Relaxed crystal structures

MgTiTaN3 (C2/m), relaxed in r2SCAN:
{"group": "C2/m", "cell": {"a": 5.27, "b": 9.086, "c": 5.321, "beta": 109.59}, "sites": [["Mg", "4g", 0, 0.1638, 0], ["Ti", "2b", 0, 0.5, 0], ["Ti", "2c", 0, 0, 0.5], ["Ta", "4h", 0, 0.6722, 0.5], ["N", "4i", 0.2536, 0, 0.2597], ["N", "8j", 0.2494, 0.3346, 0.2484]]}

Ca4Ti2Ta3N9 (P-3m1), relaxed in r2SCAN:
{"group": "P-3m1", "cell": {"a": 3.135, "c": 24.542}, "sites": [["Ta", "1a", 0, 0, 0], ["N", "2d", "1/3", "2/3", 0.0484], ["Ca", "2d", "2/3", "1/3", 0.1134], ["N", "2c", 0, 0, 0.1786], ["Ta", "2d", "1/3", "2/3", 0.227], ["N", "2d", "2/3", "1/3", 0.275], ["Ca", "2c", 0, 0, 0.3416], ["N", "2d", "1/3", "2/3", 0.4056], ["Ti", "2d", "2/3", "1/3", 0.4503], ["N", "1b", 0, 0, 0.5]]}

Mg4Ti2Ta3N9 (P-3m1), relaxed in r2SCAN:
{"group": "P-3m1", "cell": {"a": 3.031, "c": 22.949}, "sites": [["Ta", "1a", 0, 0, 0], ["N", "2d", "1/3", "2/3", 0.0551], ["Mg", "2d", "2/3", "1/3", 0.1128], ["N", "2c", 0, 0, 0.1707], ["Ta", "2d", "1/3", "2/3", 0.2258], ["N", "2d", "2/3", "1/3", 0.2799], ["Mg", "2c", 0, 0, 0.3402], ["N", "2d", "1/3", "2/3", 0.3962], ["Ti", "2d", "2/3", "1/3", 0.4467], ["N", "1b", 0, 0, 0.5]]}

Ti2Ta2N5 (C2/m), relaxed in r2SCAN:
{"group": "I2/m", "cell": {"a": 6.805, "b": 4.214, "c": 6.703, "beta": 89.33}, "sites": [["Ti", "4i", 0.2067, 0, 0.3896], ["Ta", "4i", 0.3958, 0, 0.7879], ["N", "4i", 0.3105, 0, 0.1016], ["N", "4i", 0.9029, 0, 0.3092], ["N", "2b", 0, 0.5, 0]]}

Mg4Ti2Ta3N9 (C2/m), relaxed in r2SCAN:
{"group": "C2/m", "cell": {"a": 10.299, "b": 3.041, "c": 12.558, "beta": 111.83}, "sites": [["Ta", "2a", 0, 0, 0], ["Mg", "4i", 0.22, 0, 0.8881], ["Ta", "4i", 0.4376, 0, 0.7665], ["Mg", "4i", 0.6614, 0, 0.6664], ["Ti", "4i", 0.8863, 0, 0.5476], ["N", "2d", 0, 0.5, 0.5], ["N", "4i", 0.7224, 0, 0.3894], ["N", "4i", 0.9507, 0, 0.2784], ["N", "4i", 0.1621, 0, 0.1657], ["N", "4i", 0.3949, 0, 0.0566]]}

Ca2TiTa2N5 (R3m), relaxed in r2SCAN:
{"group": "R3m", "cell": {"a": 3.14, "c": 40.447}, "sites": [["Ta", "3a", 0, 0, 0], ["N", "3a", 0, 0, 0.6962], ["Ca", "3a", 0, 0, 0.402], ["N", "3a", 0, 0, 0.1083], ["Ta", "3a", 0, 0, 0.8043], ["N", "3a", 0, 0, 0.5012], ["Ti", "3a", 0, 0, 0.1979], ["N", "3a", 0, 0, 0.8917], ["Ca", "3a", 0, 0, 0.5973], ["N", "3a", 0, 0, 0.3041]]}

MgTi2Ta2N6 (C2), relaxed in r2SCAN:
{"group": "C2", "cell": {"a": 5.281, "b": 9.062, "c": 5.252, "beta": 109.78}, "sites": [["Mg", "2a", 0, 0.164, 0], ["Ti", "2a", 0, 0.5041, 0], ["Ti", "2b", 0, 0.0003, 0.5], ["Ta", "2b", 0, 0.6788, 0.5], ["Ta", "2b", 0, 0.3358, 0.5], ["N", "4c", 0.2685, 0.0076, 0.2637], ["N", "4c", 0.2421, 0.3403, 0.2596], ["N", "4c", 0.2559, 0.6623, 0.2637]]}

MgTi2Ta2N6 (C2/m), relaxed in r2SCAN:
{"group": "C2/m", "cell": {"a": 9.607, "b": 4.196, "c": 6.048, "beta": 107.43}, "sites": [["Mg", "2c", 0, 0, 0.5], ["Ta", "4i", 0.3364, 0, 0.1598], ["Ti", "4i", 0.659, 0, 0.3289], ["N", "2b", 0, 0.5, 0], ["N", "2d", 0, 0.5, 0.5], ["N", "4i", 0.824, 0, 0.1716], ["N", "4i", 0.1798, 0, 0.3487]]}

MgTi2Ta2N5 (R-3m), relaxed in r2SCAN:
{"group": "R-3m", "cell": {"a": 2.999, "c": 38.535}, "sites": [["Mg", "3a", 0, 0, 0], ["N", "6c", 0, 0, 0.7014], ["Ta", "6c", 0, 0, 0.4015], ["N", "6c", 0, 0, 0.7702], ["Ti", "6c", 0, 0, 0.1351], ["N", "3b", 0, 0, 0.5]]}

Ca5Ti3Ta4N12 (P-3m1), relaxed in r2SCAN:
{"group": "P-3m1", "cell": {"a": 3.129, "c": 32.495}, "sites": [["Ti", "1a", 0, 0, 0], ["N", "2d", "1/3", "2/3", 0.0367], ["Ti", "2d", "2/3", "1/3", 0.0738], ["N", "2c", 0, 0, 0.1076], ["Ca", "2d", "1/3", "2/3", 0.1562], ["N", "2d", "2/3", "1/3", 0.2062], ["Ta", "2c", 0, 0, 0.2426], ["N", "2d", "1/3", "2/3", 0.2792], ["Ca", "2d", "2/3", "1/3", 0.3286], ["N", "2c", 0, 0, 0.3776], ["Ta", "2d", "1/3", "2/3", 0.4142], ["N", "2d", "2/3", "1/3", 0.4508], ["Ca", "1b", 0, 0, 0.5]]}

Ca4Ti2Ta3N9 (P2/m), relaxed in r2SCAN:
{"group": "P2/m", "cell": {"a": 5.441, "b": 3.145, "c": 24.48, "beta": 90.02}, "sites": [["Ta", "1a", 0, 0, 0], ["Ta", "1e", 0.5, 0.5, 0], ["N", "2m", 0.3343, 0, 0.0483], ["N", "2n", 0.8339, 0.5, 0.0483], ["Ca", "2m", 0.6685, 0, 0.1142], ["Ca", "2n", 0.1659, 0.5, 0.1136], ["N", "2m", 0.0025, 0, 0.1794], ["N", "2n", 0.4988, 0.5, 0.1787], ["Ta", "2m", 0.3345, 0, 0.2261], ["Ti", "2n", 0.8339, 0.5, 0.2258], ["N", "2m", 0.6652, 0, 0.2726], ["N", "2n", 0.1701, 0.5, 0.2733], ["Ca", "2m", 0.998, 0, 0.3375], ["Ca", "2n", 0.5038, 0.5, 0.3391], ["N", "2m", 0.3317, 0, 0.4035], ["N", "2n", 0.8368, 0.5, 0.4042], ["Ti", "2m", 0.6682, 0, 0.4501], ["Ta", "2n", 0.1666, 0.5, 0.45], ["N", "1c", 0, 0, 0.5], ["N", "1h", 0.5, 0.5, 0.5]]}

Ca4Ti2Ta3N9 (P2/m), relaxed in PBEsol:
{"group": "P2/m", "cell": {"a": 5.403, "b": 3.125, "c": 24.34, "beta": 90.03}, "sites": [["Ta", "1a", 0, 0, 0], ["Ta", "1e", 0.5, 0.5, 0], ["N", "2m", 0.3334, 0, 0.0486], ["N", "2n", 0.8332, 0.5, 0.0486], ["Ca", "2m", 0.6681, 0, 0.1144], ["Ca", "2n", 0.1657, 0.5, 0.1138], ["N", "2m", 0.0017, 0, 0.1792], ["N", "2n", 0.4998, 0.5, 0.1784], ["Ta", "2m", 0.334, 0, 0.2262], ["Ti", "2n", 0.8335, 0.5, 0.2259], ["N", "2m", 0.6656, 0, 0.2728], ["N", "2n", 0.1682, 0.5, 0.2737], ["Ca", "2m", 0.9981, 0, 0.3374], ["Ca", "2n", 0.5036, 0.5, 0.3389], ["N", "2m", 0.3327, 0, 0.4032], ["N", "2n", 0.8355, 0.5, 0.4041], ["Ti", "2m", 0.6678, 0, 0.4501], ["Ta", "2n", 0.1672, 0.5, 0.4499], ["N", "1c", 0, 0, 0.5], ["N", "1h", 0.5, 0.5, 0.5]]}

Ca7Ti3Ta5N15 (P2/m), relaxed in r2SCAN:
{"group": "P2/m", "cell": {"a": 5.447, "b": 3.149, "c": 41.025, "beta": 90.01}, "sites": [["Ca", "1a", 0, 0, 0], ["Ca", "1e", 0.5, 0.5, 0], ["N", "2m", 0.3356, 0, 0.0393], ["N", "2n", 0.832, 0.5, 0.0389], ["Ta", "2m", 0.6671, 0, 0.067], ["Ti", "2n", 0.1667, 0.5, 0.0669], ["N", "2m", -0.0021, 0, 0.0948], ["N", "2n", 0.502, 0.5, 0.0952], ["Ca", "2m", 0.3324, 0, 0.1336], ["Ca", "2n", 0.835, 0.5, 0.1341], ["N", "2m", 0.667, 0, 0.173], ["N", "2n", 0.1673, 0.5, 0.173], ["Ta", "2m", 0.0005, 0, 0.2018], ["Ta", "2n", 0.5006, 0.5, 0.2018], ["N", "2m", 0.3341, 0, 0.2305], ["N", "2n", 0.8338, 0.5, 0.2305], ["Ca", "2m", 0.6686, 0, 0.27], ["Ca", "2n", 0.1661, 0.5, 0.2696], ["N", "2m", 0.003, 0, 0.3087], ["N", "2n", 0.4994, 0.5, 0.3083], ["Ta", "2m", 0.3346, 0, 0.3367], ["Ti", "2n", 0.834, 0.5, 0.3365], ["N", "2m", 0.6649, 0, 0.3644], ["N", "2n", 0.1698, 0.5, 0.3648], ["Ca", "2m", -0.0017, 0, 0.403], ["Ca", "2n", 0.5039, 0.5, 0.404], ["N", "2m", 0.3315, 0, 0.4425], ["N", "2n", 0.8373, 0.5, 0.4428], ["Ti", "2m", 0.6683, 0, 0.4703], ["Ta", "2n", 0.1665, 0.5, 0.4702], ["N", "1c", 0, 0, 0.5], ["N", "1h", 0.5, 0.5, 0.5]]}

Ca6Ti3Ta5N14 (P2/m), relaxed in r2SCAN:
{"group": "P2/m", "cell": {"a": 5.432, "b": 3.139, "c": 38.07, "beta": 92.71}, "sites": [["Ti", "1a", 0, 0, 0], ["Ti", "1e", 0.5, 0.5, 0], ["N", "2m", 0.6753, 0, 0.0315], ["N", "2n", 0.1784, 0.5, 0.0318], ["Ti", "2m", 0.3565, 0, 0.063], ["Ta", "2n", 0.8519, 0.5, 0.0638], ["N", "2m", 0.0289, 0, 0.0936], ["N", "2n", 0.535, 0.5, 0.0932], ["Ca", "2m", 0.71, 0, 0.1362], ["Ca", "2n", 0.2148, 0.5, 0.1349], ["N", "2m", 0.3908, 0, 0.178], ["N", "2n", 0.895, 0.5, 0.1775], ["Ta", "2m", 0.0706, 0, 0.2078], ["Ti", "2n", 0.57, 0.5, 0.208], ["N", "2m", 0.7487, 0, 0.238], ["N", "2n", 0.2457, 0.5, 0.2384], ["Ca", "2m", 0.4285, 0, 0.2799], ["Ca", "2n", 0.9261, 0.5, 0.2803], ["N", "2m", 0.1081, 0, 0.3224], ["N", "2n", 0.6079, 0.5, 0.3224], ["Ta", "2m", 0.7851, 0, 0.3535], ["Ta", "2n", 0.285, 0.5, 0.3535], ["N", "2m", 0.462, 0, 0.3848], ["N", "2n", 0.962, 0.5, 0.3848], ["Ca", "2m", 0.1426, 0, 0.4268], ["Ca", "2n", 0.6424, 0.5, 0.4268], ["N", "2m", 0.8227, 0, 0.4688], ["N", "2n", 0.3227, 0.5, 0.4688], ["Ta", "1g", 0.5, 0, 0.5], ["Ta", "1f", 0, 0.5, 0.5]]}

Ca6Ti3Ta5N14 (R-3m), relaxed in r2SCAN:
{"group": "R-3m", "cell": {"a": 3.135, "c": 114.098}, "sites": [["Ti", "3a", 0, 0, 0], ["N", "6c", 0, 0, 0.6771], ["Ti", "6c", 0, 0, 0.3543], ["N", "6c", 0, 0, 0.0306], ["Ca", "6c", 0, 0, 0.7111], ["N", "6c", 0, 0, 0.392], ["Ta", "6c", 0, 0, 0.069], ["N", "6c", 0, 0, 0.7461], ["Ca", "6c", 0, 0, 0.4268], ["N", "6c", 0, 0, 0.1074], ["Ta", "6c", 0, 0, 0.7845], ["N", "6c", 0, 0, 0.4616], ["Ca", "6c", 0, 0, 0.1422], ["N", "6c", 0, 0, 0.8229], ["Ta", "3b", 0, 0, 0.5]]}

Ca6Ti3Ta5N14 (P-3m1), relaxed in r2SCAN:
{"group": "P-3m1", "cell": {"a": 3.121, "c": 38.331}, "sites": [["Ti", "1a", 0, 0, 0], ["N", "2d", "2/3", "1/3", 0.0312], ["Ti", "2d", "1/3", "2/3", 0.0627], ["N", "2c", 0, 0, 0.0913], ["Ca", "2d", "2/3", "1/3", 0.1325], ["N", "2d", "1/3", "2/3", 0.1751], ["Ta", "2c", 0, 0, 0.206], ["N", "2d", "2/3", "1/3", 0.2366], ["Ca", "2d", "1/3", "2/3", 0.2807], ["N", "2c", 0, 0, 0.32], ["Ta", "2d", "2/3", "1/3", 0.353], ["N", "2c", 0, 0, 0.386], ["Ca", "2d", "1/3", "2/3", 0.4251], ["N", "2d", "2/3", "1/3", 0.4695], ["Ta", "1b", 0, 0, 0.5]]}
